Relaxed structures from a DFT study of the Os2Al3-type Ru2Al3(110) / 7 atomic planes of Ta-terminated rock-salt TaN(111) / Os2Al3-type Ru2Al3(110) junction

They can include metastable forms and reference structures, such as a clean host or a free molecule. Learned potentials proposed many of the starting structures, and made any amorphous part.

The stack (Al120N45Ru80Ta60), relaxed in r2SCAN under constraints:
305
Lattice="9.5597 0 0 -1.8954 13.0536 0 0 0 43" pbc="T T F"
Al 3.468 0.265 6.5
Ru 1.101 1.048 6.5
Al 8.128 1.632 6.5
Ru 5.595 2.216 6.5
Al 3.228 2.999 6.5
Al 0.604 3.528 6.5
Ru 7.797 4.311 6.5
Al 5.264 4.895 6.5
Ru 2.731 5.479 6.5
Al 0.365 6.262 6.5
Al 7.3 6.791 6.5
Ru 4.933 7.575 6.5
Al 2.4 8.159 6.5
Ru -0.132 8.742 6.5
Al 7.06 9.526 6.5
Al 4.436 10.055 6.5
Ru 2.069 10.838 6.5
Al -0.464 11.422 6.5
Ru 6.564 12.006 6.5
Al 4.197 12.789 6.5
Al 0 0 8.673
Ru 7.027 0.584 8.673
Al 4.66 1.367 8.673
Al 2.036 1.896 8.673
Ru -0.331 2.679 8.673
Al 6.696 3.263 8.673
Ru 4.163 3.847 8.673
Al 1.796 4.631 8.673
Al 8.732 5.16 8.673
Ru 6.365 5.943 8.673
Al 3.832 6.527 8.673
Ru 1.3 7.111 8.673
Al -1.067 7.894 8.673
Al 5.868 8.423 8.673
Ru 3.501 9.206 8.673
Al 0.968 9.79 8.673
Ru 7.996 10.374 8.673
Al 5.629 11.157 8.673
Al 3.004 11.687 8.673
Ru 0.637 12.47 8.673
Al 3.494 0.287 10.811
Ru 1.114 1.059 10.849
Al 8.13 1.623 10.842
Al 3.23 3.003 10.842
Al 0.594 3.522 10.823
Ru 7.771 4.287 10.827
Ru 2.732 5.474 10.845
Al 0.361 6.261 10.793
Al 7.288 6.785 10.831
Ru 4.933 7.59 10.849
Al 2.411 8.177 10.806
Ru -0.143 8.742 10.836
Al 7.039 9.507 10.817
Al 4.446 10.068 10.848
Ru 2.081 10.846 10.842
Al -0.462 11.421 10.817
Ru 5.593 2.21 10.872
Al 5.253 4.897 10.862
Ru 6.56 11.997 10.858
Al 4.204 12.79 10.85
Al 8.675 5.138 12.904
Ru 1.312 7.113 12.939
Al 0.954 9.758 12.944
Al 0.039 0.05 12.955
Al 2.079 1.925 13.021
Al 1.745 4.589 12.972
Ru 6.353 5.987 13.036
Al 3.828 6.494 13.005
Al -1.093 7.881 13
Ru 3.511 9.199 13.044
Ru 7.951 10.349 13.008
Al 3.015 11.653 13.029
Ru 0.687 12.492 12.974
Ru 7.045 0.592 13.063
Al 4.67 1.342 13.062
Ru -0.313 2.698 13.061
Al 6.672 3.271 13.054
Ru 4.123 3.808 13.09
Al 5.862 8.441 13.062
Al 5.63 11.18 13.072
Al -0.437 11.41 14.826
Al 0.27 6.26 14.869
Al 2.385 8.032 15.02
Al 5.238 4.939 15.132
Al 3.56 0.065 15.198
Al 8.148 1.727 15.156
Ru 7.775 4.486 15.232
Ru 2.585 5.37 15.246
Ru 1.955 10.651 15.223
Al 4.305 12.688 15.193
Ru 1.254 1.091 15.322
Al 3.201 2.858 15.299
Al 0.546 3.625 15.251
Al 7.327 6.978 15.271
Ru 4.833 7.501 15.312
Ru -0.17 8.709 15.326
Al 7.01 9.66 15.264
Al 4.338 10.001 15.271
Ru 6.781 12.214 15.271
Ru 5.63 2.177 15.39
Ta -0.058 6.09 17.412
Ta -0.054 11.41 17.409
Ta 8.036 3.521 17.511
Ta 3.352 6.109 17.517
Ta 1.483 8.848 17.538
Ta 6.105 11.291 17.473
Ta 3.064 11.397 17.477
Ta 0.098 0.922 17.56
Ta 6.551 0.912 17.558
Ta 1.744 3.516 17.641
Ta 4.875 3.549 17.592
Ta 6.391 6.042 17.644
Ta 4.804 8.703 17.59
Ta 3.265 1.025 17.656
Ta 7.888 8.686 17.666
N 1.593 5.398 18.643
N 7.785 10.625 18.571
N 3.105 7.931 18.709
N 1.594 0.026 18.792
N 4.927 0.107 18.76
N 0.047 2.631 18.826
N 6.421 2.667 18.797
N 0.127 7.789 18.804
N 1.563 10.496 18.823
N 8.138 5.186 18.9
N 6.232 7.841 18.915
N 6.239 13.03 18.862
N 3.539 2.691 19.035
N 4.901 5.239 19.015
N 4.644 10.478 18.968
Ta 7.979 7.054 19.942
Ta -0.201 9.711 19.931
Ta 1.407 12.29 19.915
Ta 1.771 1.861 19.991
Ta 7.974 1.806 20.1
Ta 0.344 4.346 20.114
Ta 3.186 4.533 20.104
Ta 1.672 7.007 20.098
Ta 4.575 7.043 20.133
Ta 6.49 9.635 20.117
Ta 4.576 12.331 20.129
Ta -1.709 12.096 20.151
Ta 5.086 1.697 20.272
Ta 6.556 4.268 20.252
Ta 3.199 9.468 20.261
N 1.305 8.885 21.087
N 0.157 0.94 21.169
N 2.984 11.378 21.239
N 3.329 0.896 21.349
N -0.019 6.114 21.318
N 8.367 3.469 21.435
N 4.834 3.555 21.369
N 6.457 6.178 21.351
N 8.052 8.653 21.423
N 0.076 11.314 21.373
N 6.141 11.349 21.361
N 1.91 3.425 21.521
N 4.966 8.714 21.451
N 6.821 0.853 21.605
N 3.638 5.944 21.683
Ta 1.747 5.356 22.496
Ta 7.941 10.545 22.546
Ta 5.093 0.014 22.618
Ta 1.722 0.057 22.582
Ta 6.614 2.716 22.636
Ta 0.37 7.786 22.64
Ta 4.591 10.487 22.633
Ta 0.357 2.473 22.711
Ta 8.016 5.202 22.661
Ta 3.267 7.821 22.663
Ta 1.768 10.295 22.667
Ta 6.58 13.009 22.678
Ta 3.573 2.53 22.804
Ta 5.137 5.119 22.846
Ta 6.524 7.781 22.83
N 1.508 12.15 23.731
N 0.3 4.358 23.805
N 0.052 9.602 23.758
N 8.233 1.794 23.919
N 3.385 4.317 23.938
N 8.276 6.991 23.857
N 6.342 9.646 23.871
N 4.839 12.217 23.892
N 1.969 1.671 24.027
N 5.221 1.74 24.013
N 4.814 7.041 23.957
N -1.466 12.115 24.048
N 1.842 6.896 24.056
N 3.333 9.445 24.109
N 6.74 4.192 24.196
Ta 6.619 6.136 25.095
Ta 8.124 8.782 25.117
Ta 3.187 11.317 25.149
Ta 3.573 0.737 25.162
Ta 6.737 0.831 25.211
Ta 0.308 0.859 25.211
Ta 3.455 5.983 25.234
Ta 0.15 6.125 25.179
Ta 0.125 11.301 25.205
Ta 6.438 11.311 25.244
Ta 1.888 3.442 25.29
Ta 8.419 3.526 25.306
Ta 1.6 8.734 25.257
Ta 4.98 8.739 25.348
Ta 5.008 3.432 25.358
Ru 5.135 6.131 27.444
Ru -0.64 12.686 27.412
Ru 5.599 0.704 27.462
Ru 7.741 2.618 27.511
Ru 3.01 4.18 27.547
Al 0.638 4.844 27.5
Al 7.519 5.175 27.5
Ru 0.145 7.337 27.459
Al 7.207 7.855 27.496
Ru 2.388 9.471 27.525
Ru 6.77 10.356 27.512
Al 4.431 11.223 27.511
Al 1.773 11.977 27.493
Al 8.285 0.057 27.611
Al 3.296 1.715 27.611
Al 0.661 2.154 27.577
Al -0.259 9.902 27.646
Al 2.592 6.809 27.756
Al 5.403 3.432 27.945
Al 4.707 8.582 27.899
Al 2.195 0.445 29.727
Ru 9.38 1.198 29.713
Al 1.954 3.189 29.747
Al 8.899 3.663 29.701
Ru 1.461 5.643 29.729
Al -0.891 6.401 29.706
Ru 8.18 8.854 29.733
Ru 0.851 11.03 29.693
Al 7.863 11.572 29.713
Ru 5.286 12.143 29.707
Al 6.828 1.738 29.825
Ru 4.288 2.357 29.81
Ru 6.579 4.496 29.763
Al 4.017 5.085 29.826
Al 6.065 6.962 29.77
Ru 3.663 7.73 29.833
Al 1.146 8.347 29.769
Al 3.23 10.253 29.799
Al 2.894 12.919 29.76
Al 5.862 9.706 29.859
Al 8.297 0.166 31.931
Ru 5.756 0.728 31.927
Al 0.767 2.052 31.924
Ru 7.971 2.847 31.917
Ru 2.891 3.999 31.933
Al 0.526 4.775 31.926
Ru 5.116 6.102 31.936
Ru 0.039 7.252 31.923
Al 7.244 8.057 31.941
Ru 2.242 9.367 31.929
Al -0.28 9.944 31.913
Ru 6.761 10.555 31.943
Al 4.38 11.32 31.949
Al 1.743 11.839 31.936
Ru -0.622 12.631 31.906
Al 3.374 1.504 31.966
Al 5.436 3.424 31.958
Al 7.493 5.336 31.955
Al 2.563 6.666 31.966
Al 4.614 8.582 31.979
Al 2.208 0.422 34.101
Ru -0.158 1.205 34.101
Al 6.869 1.789 34.101
Ru 4.336 2.373 34.101
Al 1.969 3.156 34.101
Al 8.904 3.685 34.101
Ru 6.537 4.468 34.101
Al 4.005 5.052 34.101
Ru 1.472 5.636 34.101
Al -0.895 6.419 34.101
Al 6.041 6.948 34.101
Ru 3.674 7.732 34.101
Al 1.141 8.316 34.101
Ru 8.168 8.9 34.101
Al 5.801 9.683 34.101
Al 3.177 10.212 34.101
Ru 0.81 10.995 34.101
Al 7.837 11.579 34.101
Ru 5.304 12.163 34.101
Al 2.938 12.946 34.101
Al 8.301 0.157 36.274
Ru 5.768 0.741 36.274
Al 3.401 1.524 36.274
Al 0.777 2.053 36.274
Ru 7.969 2.837 36.274
Al 5.437 3.42 36.274
Ru 2.904 4.004 36.274
Al 0.537 4.788 36.274
Al 7.473 5.317 36.274
Ru 5.106 6.1 36.274
Al 2.573 6.684 36.274
Ru 0.04 7.268 36.274
Al 7.233 8.051 36.274
Al 4.609 8.58 36.274
Ru 2.242 9.363 36.274
Al -0.291 9.947 36.274
Ru 6.736 10.531 36.274
Al 4.369 11.314 36.274
Al 1.745 11.844 36.274
Ru -0.622 12.627 36.274

The stack (Al120N45Ru80Ta60), relaxed in r2SCAN under constraints:
305
Lattice="9.5597 0 0 -1.8954 13.0536 0 0 0 43" pbc="T T F"
Al 3.468 0.265 6.5
Ru 1.101 1.048 6.5
Al 8.128 1.632 6.5
Ru 5.595 2.216 6.5
Al 3.228 2.999 6.5
Al 0.604 3.528 6.5
Ru 7.797 4.311 6.5
Al 5.264 4.895 6.5
Ru 2.731 5.479 6.5
Al 0.365 6.262 6.5
Al 7.3 6.791 6.5
Ru 4.933 7.575 6.5
Al 2.4 8.159 6.5
Ru -0.132 8.742 6.5
Al 7.06 9.526 6.5
Al 4.436 10.055 6.5
Ru 2.069 10.838 6.5
Al -0.464 11.422 6.5
Ru 6.564 12.006 6.5
Al 4.197 12.789 6.5
Al 0 0 8.673
Ru 7.027 0.584 8.673
Al 4.66 1.367 8.673
Al 2.036 1.896 8.673
Ru -0.331 2.679 8.673
Al 6.696 3.263 8.673
Ru 4.163 3.847 8.673
Al 1.796 4.631 8.673
Al 8.732 5.16 8.673
Ru 6.365 5.943 8.673
Al 3.832 6.527 8.673
Ru 1.3 7.111 8.673
Al -1.067 7.894 8.673
Al 5.868 8.423 8.673
Ru 3.501 9.206 8.673
Al 0.968 9.79 8.673
Ru 7.996 10.374 8.673
Al 5.629 11.157 8.673
Al 3.004 11.687 8.673
Ru 0.637 12.47 8.673
Al 3.478 0.279 10.848
Ru 1.112 1.056 10.843
Al 8.128 1.63 10.818
Al 3.237 3 10.85
Al 0.629 3.549 10.811
Al 5.267 4.886 10.842
Al 0.366 6.266 10.839
Al 7.289 6.783 10.823
Ru 4.909 7.55 10.83
Ru -0.131 8.739 10.844
Al 7.057 9.524 10.795
Al 4.424 10.05 10.829
Al -0.453 11.441 10.806
Ru 6.554 12.007 10.836
Al 4.176 12.772 10.82
Ru 5.593 2.206 10.857
Ru 7.809 4.322 10.85
Ru 2.731 5.474 10.868
Al 2.389 8.16 10.859
Ru 2.069 10.856 10.851
Al 5.81 8.4 12.911
Ru 8.01 10.38 12.937
Al 7.65 13.025 12.947
Ru 6.986 0.562 13.015
Al 2.048 1.865 13.028
Ru -0.286 2.7 12.974
Al 6.734 3.312 12.961
Al 1.812 4.609 13.05
Al 8.776 5.186 13.02
Al -1.119 7.854 12.968
Ru 3.49 9.251 13.033
Al 0.965 9.759 13.004
Al 5.606 11.147 12.995
Ru 0.647 12.466 13.045
Al 4.664 1.391 13.074
Ru 4.187 3.854 13.059
Ru 6.387 5.959 13.066
Al 3.81 6.534 13.055
Ru 1.26 7.071 13.085
Al 2.999 11.707 13.065
Al 8.157 1.627 14.842
Al 6.968 9.53 14.869
Al -0.482 11.308 15.019
Al 2.37 8.201 15.121
Ru 0.991 0.874 15.23
Al 3.335 2.905 15.19
Al 0.708 3.346 15.167
Al 5.292 4.981 15.166
Ru 4.914 7.745 15.242
Ru -0.283 8.642 15.234
Al 3.376 0.213 15.271
Ru 5.809 2.423 15.28
Ru 7.956 4.358 15.34
Al 0.338 6.134 15.293
Al 7.246 6.895 15.25
Al 4.464 10.242 15.253
Ru 1.969 10.766 15.312
Ru 6.521 11.975 15.324
Al 4.149 12.931 15.272
Ru 2.763 5.445 15.363
Ta 8.505 1.607 17.442
Ta 6.627 9.348 17.409
Ta 5.162 1.492 17.497
Ta 2.116 1.584 17.478
Ta 5.223 6.765 17.515
Ta 0.48 9.363 17.509
Ta -1.378 12.121 17.54
Ta 3.751 4.128 17.562
Ta 6.831 4.151 17.591
Ta 0.421 4.255 17.633
Ta 2.059 6.779 17.555
Ta 3.522 9.287 17.606
Ta 1.938 11.965 17.593
Ta 8.431 6.762 17.653
Ta 5.039 11.935 17.656
N 6.824 0.817 18.612
N 8.254 8.681 18.604
N 2.088 3.375 18.699
N 0.23 11.175 18.692
N 0.638 0.695 18.843
N 3.604 5.927 18.773
N 6.843 11.051 18.822
N 5.324 3.23 18.909
N 8.434 3.259 18.876
N 6.742 5.847 18.882
N 5.229 8.432 18.896
N 3.4 11.099 18.868
N 3.73 0.681 19
N 0.638 5.932 18.955
N 2.049 8.482 18.959
Ta 5.132 10.302 19.93
Ta 6.538 12.964 19.941
Ta 0.617 2.451 20.008
Ta 8.476 5.112 19.972
Ta 0.321 7.777 20.03
Ta 3.614 2.58 20.105
Ta 7.015 7.62 20.081
Ta -1.167 10.235 20.099
Ta 1.77 10.303 20.079
Ta 3.658 12.873 20.124
Ta 6.973 2.285 20.226
Ta 2.163 5.021 20.18
Ta 5.066 5.033 20.152
Ta 3.665 7.486 20.297
Ta 0.366 12.697 20.251
N -1.525 12.116 21.077
N 1.834 6.865 21.2
N 0.428 4.141 21.339
N 6.921 4.181 21.343
N 3.609 9.41 21.292
N 6.667 9.357 21.323
N 2.229 1.513 21.381
N 5.249 1.538 21.379
N 8.782 1.481 21.399
N 2.154 11.93 21.437
N 5.219 11.892 21.433
N 5.473 6.717 21.454
N 8.532 6.663 21.485
N 0.746 9.208 21.577
N 4.107 3.96 21.702
Ta 2.218 3.375 22.527
Ta -1.085 8.587 22.48
Ta 7.057 0.733 22.552
Ta 7.074 11.04 22.625
Ta 0.418 11.052 22.598
Ta 0.862 0.442 22.675
Ta 8.481 3.201 22.652
Ta 0.811 5.769 22.698
Ta 3.748 5.839 22.678
Ta 2.26 8.296 22.747
Ta 5.125 8.455 22.696
Ta 3.839 0.572 22.753
Ta 5.603 3.11 22.837
Ta 7.007 5.772 22.847
Ta 3.665 10.961 22.805
N 0.744 2.34 23.776
N 0.532 7.592 23.817
N 1.943 10.142 23.821
N 3.839 2.321 23.933
N 8.74 4.974 23.909
N 6.91 7.642 23.881
N 5.397 10.227 23.895
N 3.69 12.816 23.896
N 6.814 12.843 23.868
N 5.296 5.023 23.956
N -1.025 10.147 24.004
N 2.351 4.899 24.087
N 0.494 12.696 24.081
N 7.213 2.203 24.164
N 3.885 7.392 24.173
Ta 7.101 4.139 25.12
Ta 3.709 9.311 25.125
Ta 2.16 11.815 25.147
Ta 3.958 3.949 25.236
Ta 0.643 4.109 25.184
Ta -0.942 6.787 25.17
Ta 0.521 9.296 25.222
Ta -1.171 11.946 25.215
Ta 5.308 11.924 25.185
Ta 2.36 1.435 25.298
Ta 5.536 1.41 25.335
Ta 8.873 1.528 25.28
Ta 2.099 6.71 25.267
Ta 6.916 9.309 25.262
Ta 5.513 6.726 25.367
Ru -0.181 10.628 27.415
Ru 4.184 11.715 27.437
Ru 8.228 0.597 27.498
Ru 3.485 2.143 27.546
Al 1.101 2.806 27.506
Al 7.992 3.142 27.505
Ru 5.621 4.098 27.453
Ru 0.614 5.307 27.465
Al 7.678 5.831 27.524
Ru 2.865 7.43 27.542
Ru 7.228 8.327 27.534
Al 4.895 9.177 27.527
Al 2.243 9.937 27.484
Al 1.141 0.114 27.587
Al 6.849 11.093 27.61
Al 1.873 12.725 27.612
Al 0.212 7.871 27.656
Al 3.064 4.763 27.758
Al 5.88 1.392 27.935
Al 5.174 6.543 27.907
Al 2.428 1.154 29.749
Al -0.187 1.628 29.703
Ru 1.935 3.606 29.732
Al -0.418 4.366 29.712
Ru -0.908 6.821 29.744
Ru 1.322 9.001 29.693
Al -1.228 9.538 29.722
Ru 5.754 10.113 29.711
Al 0.769 11.464 29.728
Ru -1.605 12.218 29.718
Ru 4.763 0.319 29.803
Ru 7.051 2.457 29.762
Al 4.491 3.048 29.829
Al 6.536 4.926 29.782
Ru 4.131 5.692 29.84
Al 1.618 6.313 29.773
Al 3.7 8.218 29.809
Al 3.365 10.886 29.758
Al 5.407 12.761 29.817
Al 6.331 7.673 29.865
Al 1.24 0.019 31.927
Ru 8.444 0.813 31.92
Ru 3.365 1.962 31.934
Al 0.999 2.739 31.929
Ru 5.588 4.065 31.941
Ru 0.513 5.216 31.926
Al 7.717 6.022 31.947
Ru 2.713 7.334 31.933
Al 0.193 7.911 31.918
Ru 7.233 8.521 31.947
Al 2.216 9.806 31.938
Ru -0.149 10.598 31.909
Al 6.874 11.186 31.935
Ru 4.333 11.75 31.927
Al 5.909 1.388 31.959
Al 7.966 3.3 31.957
Al 3.035 4.631 31.971
Al 5.085 6.548 31.982
Al 4.852 9.289 31.954
Al 1.953 12.523 31.966
Ru 4.809 0.339 34.104
Al 2.442 1.122 34.104
Al -0.183 1.651 34.104
Ru 7.01 2.434 34.104
Al 4.478 3.018 34.104
Ru 1.945 3.602 34.104
Al -0.422 4.385 34.104
Al 6.513 4.914 34.104
Ru 4.146 5.698 34.104
Al 1.614 6.281 34.104
Ru -0.919 6.865 34.104
Al 6.274 7.649 34.104
Al 3.649 8.178 34.104
Ru 1.283 8.961 34.104
Al -1.25 9.545 34.104
Ru 5.777 10.129 34.104
Al 3.41 10.912 34.104
Al 0.786 11.441 34.104
Ru -1.581 12.224 34.104
Al 5.446 12.808 34.104
Al 1.249 0.019 36.277
Ru 8.442 0.802 36.277
Al 5.909 1.386 36.277
Ru 3.377 1.97 36.277
Al 1.01 2.753 36.277
Al 7.945 3.283 36.277
Ru 5.578 4.066 36.277
Al 3.046 4.65 36.277
Ru 0.513 5.234 36.277
Al 7.706 6.017 36.277
Al 5.081 6.546 36.277
Ru 2.714 7.329 36.277
Al 0.182 7.913 36.277
Ru 7.209 8.497 36.277
Al 4.842 9.28 36.277
Al 2.218 9.809 36.277
Ru -0.149 10.593 36.277
Al 6.878 11.177 36.277
Ru 4.345 11.761 36.277
Al 1.978 12.544 36.277

The stack (Al120N45Ru80Ta60), relaxed in r2SCAN under constraints:
305
Lattice="9.5597 0 0 -1.8954 13.0536 0 0 0 43" pbc="T T F"
Al 3.468 0.265 6.5
Ru 1.101 1.048 6.5
Al 8.128 1.632 6.5
Ru 5.595 2.216 6.5
Al 3.228 2.999 6.5
Al 0.604 3.528 6.5
Ru 7.797 4.311 6.5
Al 5.264 4.895 6.5
Ru 2.731 5.479 6.5
Al 0.365 6.262 6.5
Al 7.3 6.791 6.5
Ru 4.933 7.575 6.5
Al 2.4 8.159 6.5
Ru -0.132 8.742 6.5
Al 7.06 9.526 6.5
Al 4.436 10.055 6.5
Ru 2.069 10.838 6.5
Al -0.464 11.422 6.5
Ru 6.564 12.006 6.5
Al 4.197 12.789 6.5
Al 0 0 8.673
Ru 7.027 0.584 8.673
Al 4.66 1.367 8.673
Al 2.036 1.896 8.673
Ru -0.331 2.679 8.673
Al 6.696 3.263 8.673
Ru 4.163 3.847 8.673
Al 1.796 4.631 8.673
Al 8.732 5.16 8.673
Ru 6.365 5.943 8.673
Al 3.832 6.527 8.673
Ru 1.3 7.111 8.673
Al -1.067 7.894 8.673
Al 5.868 8.423 8.673
Ru 3.501 9.206 8.673
Al 0.968 9.79 8.673
Ru 7.996 10.374 8.673
Al 5.629 11.157 8.673
Al 3.004 11.687 8.673
Ru 0.637 12.47 8.673
Al 3.489 0.282 10.818
Ru 1.111 1.046 10.835
Al 8.117 1.613 10.805
Ru 5.596 2.199 10.849
Al 3.241 3.004 10.83
Al 0.608 3.529 10.792
Ru 7.797 4.316 10.845
Ru 2.757 5.504 10.826
Al 0.375 6.269 10.823
Al 7.298 6.788 10.841
Al 2.398 8.168 10.843
Ru -0.145 8.731 10.85
Al 7.035 9.504 10.813
Al -0.464 11.422 10.818
Ru 6.553 11.997 10.843
Al 4.187 12.775 10.847
Al 5.276 4.894 10.861
Ru 4.935 7.58 10.872
Al 4.429 10.054 10.85
Ru 2.073 10.847 10.858
Al 0.014 0.028 12.946
Ru -0.343 2.675 12.935
Al 1.856 4.653 12.904
Ru 7.017 0.59 13.042
Al 2.061 1.907 12.997
Al 6.701 3.296 13.003
Ru 4.177 3.804 13.032
Al 8.786 5.201 12.971
Al -1.111 7.864 13.022
Al 0.93 9.74 12.955
Ru 7.949 10.351 12.977
Al 5.618 11.19 13.03
Ru 0.68 12.492 13.011
Al 4.666 1.349 13.062
Ru 6.407 5.982 13.09
Al 3.858 6.519 13.055
Ru 1.281 7.093 13.062
Al 5.858 8.447 13.061
Ru 3.483 9.2 13.063
Al 3.003 11.664 13.073
Al -0.491 11.432 14.836
Al 0.702 3.528 14.865
Al 8.146 1.753 15.011
Al 5.295 4.851 15.129
Ru 7.948 4.411 15.239
Ru 2.755 5.304 15.233
Al 2.382 8.061 15.154
Al 6.965 9.718 15.192
Al 4.331 10.157 15.194
Ru 6.675 12.189 15.228
Al 3.52 0.13 15.265
Ru 1.14 1.079 15.325
Ru 5.697 2.292 15.308
Al 3.203 2.811 15.262
Al 0.422 6.159 15.256
Al 7.329 6.924 15.306
Ru -0.286 8.693 15.328
Ru 1.851 10.626 15.274
Al 4.295 12.849 15.273
Ru 4.901 7.613 15.385
Ta 1.027 3.703 17.408
Ta -0.885 11.445 17.427
Ta 9.031 0.956 17.533
Ta 7.168 3.697 17.509
Ta 2.476 6.274 17.512
Ta 5.543 11.463 17.485
Ta 2.512 11.559 17.478
Ta 5.711 1.102 17.591
Ta 4.134 3.759 17.628
Ta 5.627 6.248 17.586
Ta 0.869 8.875 17.558
Ta 3.956 8.893 17.559
Ta 2.627 1.113 17.659
Ta -0.758 6.278 17.656
Ta 7.248 8.778 17.66
N -0.614 4.392 18.632
N 0.837 12.225 18.574
N 7.414 1.88 18.699
N 0.823 2.009 18.811
N 4.083 7.132 18.793
N 5.588 9.693 18.754
N -0.627 9.77 18.804
N 7.038 12.371 18.816
N 4.271 1.95 18.907
N 2.398 4.61 18.901
N 0.916 7.171 18.853
N 2.371 9.821 18.867
N 5.61 4.558 19.006
N 6.951 7.127 19.03
N 3.971 12.373 18.974
Ta 1.141 0.086 19.912
Ta 2.534 2.739 19.929
Ta -0.83 7.936 19.945
Ta 7.211 10.578 19.898
Ta 4.025 0.145 20.122
Ta 5.922 2.745 20.126
Ta 8.835 2.8 20.093
Ta 7.325 5.282 20.074
Ta 0.634 5.428 20.125
Ta 2.54 8.002 20.109
Ta 4.038 10.508 20.124
Ta 7.304 0.345 20.249
Ta 0.774 10.761 20.18
Ta 3.975 5.538 20.257
Ta 5.435 8.096 20.258
N 9.206 0.91 21.068
N 5.606 11.483 21.246
N 4.059 3.628 21.347
N 1.002 3.678 21.323
N 5.708 6.231 21.329
N 0.781 8.863 21.273
N 7.204 8.921 21.305
N 2.481 1.141 21.414
N 5.535 1.098 21.448
N 2.493 11.495 21.385
N -1.036 11.556 21.374
N 2.168 6.329 21.451
N -0.924 6.404 21.499
N 6.904 3.855 21.633
N 3.671 8.959 21.628
Ta 8.782 4.451 22.465
Ta 0.675 12.311 22.516
Ta 0.603 2.001 22.607
Ta -0.808 9.781 22.589
Ta 5.445 9.754 22.588
Ta 4.023 12.419 22.635
Ta 7.267 1.991 22.655
Ta 2.514 4.58 22.697
Ta 3.919 7.079 22.654
Ta 6.915 7.311 22.735
Ta 6.83 12.576 22.658
Ta 5.4 4.689 22.81
Ta 0.61 7.299 22.784
Ta 2.111 9.883 22.764
Ta 4.014 2.039 22.853
N 7.049 10.703 23.736
N 0.888 0.225 23.785
N 0.683 5.407 23.82
N 7.158 5.492 23.846
N 4.117 0.177 23.903
N 2.261 2.74 23.889
N 5.748 2.811 23.934
N 2.345 7.987 23.903
N 3.851 10.699 23.899
N 8.73 2.902 24.008
N 5.331 8.068 24.048
N -1.083 8.171 23.999
N 0.423 10.725 24.035
N 7.205 0.345 24.12
N 3.872 5.603 24.221
Ta 3.915 3.672 25.098
Ta 2.07 11.455 25.119
Ta 0.81 3.743 25.182
Ta 7.108 3.823 25.224
Ta 2.17 6.272 25.244
Ta -0.907 6.376 25.181
Ta 0.603 8.874 25.198
Ta 3.746 9.021 25.177
Ta 6.925 9.028 25.249
Ta -1.137 11.551 25.186
Ta 5.388 11.558 25.21
Ta 2.38 1.03 25.262
Ta 8.867 1.122 25.306
Ta 5.537 1.155 25.307
Ta 5.64 6.315 25.327
Ru 5.442 3.754 27.424
Ru 0.306 4.92 27.405
Ru -0.349 10.267 27.386
Ru 4.054 11.438 27.405
Ru 8.064 0.299 27.546
Ru 3.306 1.816 27.485
Al 0.883 2.403 27.545
Al 7.445 5.547 27.532
Ru 2.614 7.187 27.502
Ru 7.012 8.034 27.54
Al 2.087 9.674 27.479
Al -0.917 12.815 27.542
Al 7.801 2.786 27.58
Al 2.812 4.436 27.595
Al 4.697 8.942 27.644
Al 6.709 10.765 27.608
Al 1.713 12.399 27.564
Al 0.007 7.556 27.677
Al 4.903 6.242 27.813
Al 5.695 1.078 27.935
Al 2.231 0.842 29.712
Al 9.181 1.312 29.717
Ru 1.74 3.306 29.696
Al 8.929 4.05 29.727
Al 1.398 5.987 29.727
Ru 8.432 6.51 29.724
Ru 1.124 8.683 29.69
Al 8.141 9.22 29.726
Ru 5.593 9.817 29.737
Al 3.196 10.579 29.736
Al 0.591 11.147 29.708
Ru 7.778 11.902 29.695
Ru 4.56 0.006 29.78
Ru 6.84 2.14 29.781
Al 4.282 2.738 29.806
Al 6.31 4.612 29.758
Ru 3.907 5.378 29.776
Al 6.102 7.347 29.835
Al 3.477 7.887 29.811
Al 5.215 12.451 29.825
Ru 8.25 0.497 31.91
Ru 3.165 1.649 31.911
Al 0.807 2.435 31.909
Ru 5.38 3.756 31.922
Al 2.834 4.321 31.946
Ru 0.311 4.909 31.908
Al 7.508 5.706 31.932
Al 4.874 6.228 31.949
Ru 2.506 7.01 31.919
Al -0.011 7.6 31.902
Ru 7.029 8.199 31.929
Al 4.655 8.971 31.945
Al 2.022 9.493 31.922
Ru -0.341 10.287 31.896
Al 6.687 10.875 31.935
Ru 4.136 11.437 31.915
Al -0.845 12.764 31.908
Al 5.706 1.07 31.952
Al 7.763 2.987 31.954
Al 1.754 12.208 31.951
Ru 4.609 0.024 34.089
Al 2.243 0.808 34.089
Al 9.178 1.337 34.089
Ru 6.811 2.12 34.089
Al 4.278 2.704 34.089
Ru 1.746 3.288 34.089
Al 8.938 4.071 34.089
Al 6.314 4.6 34.089
Ru 3.947 5.383 34.089
Al 1.414 5.967 34.089
Ru 8.442 6.551 34.089
Al 6.075 7.334 34.089
Al 3.45 7.864 34.089
Ru 1.083 8.647 34.089
Al 8.11 9.231 34.089
Ru 5.578 9.815 34.089
Al 3.211 10.598 34.089
Al 0.586 11.127 34.089
Ru 7.779 11.91 34.089
Al 5.247 12.494 34.089
Ru 8.243 0.488 36.261
Al 5.71 1.072 36.261
Ru 3.178 1.656 36.261
Al 0.811 2.439 36.261
Al 7.746 2.968 36.261
Ru 5.379 3.752 36.261
Al 2.846 4.336 36.261
Ru 0.314 4.92 36.261
Al 7.507 5.703 36.261
Al 4.882 6.232 36.261
Ru 2.515 7.015 36.261
Al -0.017 7.599 36.261
Ru 7.01 8.183 36.261
Al 4.643 8.966 36.261
Al 2.018 9.495 36.261
Ru -0.349 10.278 36.261
Al 6.678 10.862 36.261
Ru 4.146 11.446 36.261
Al 1.779 12.23 36.261
Al -0.846 12.759 36.261
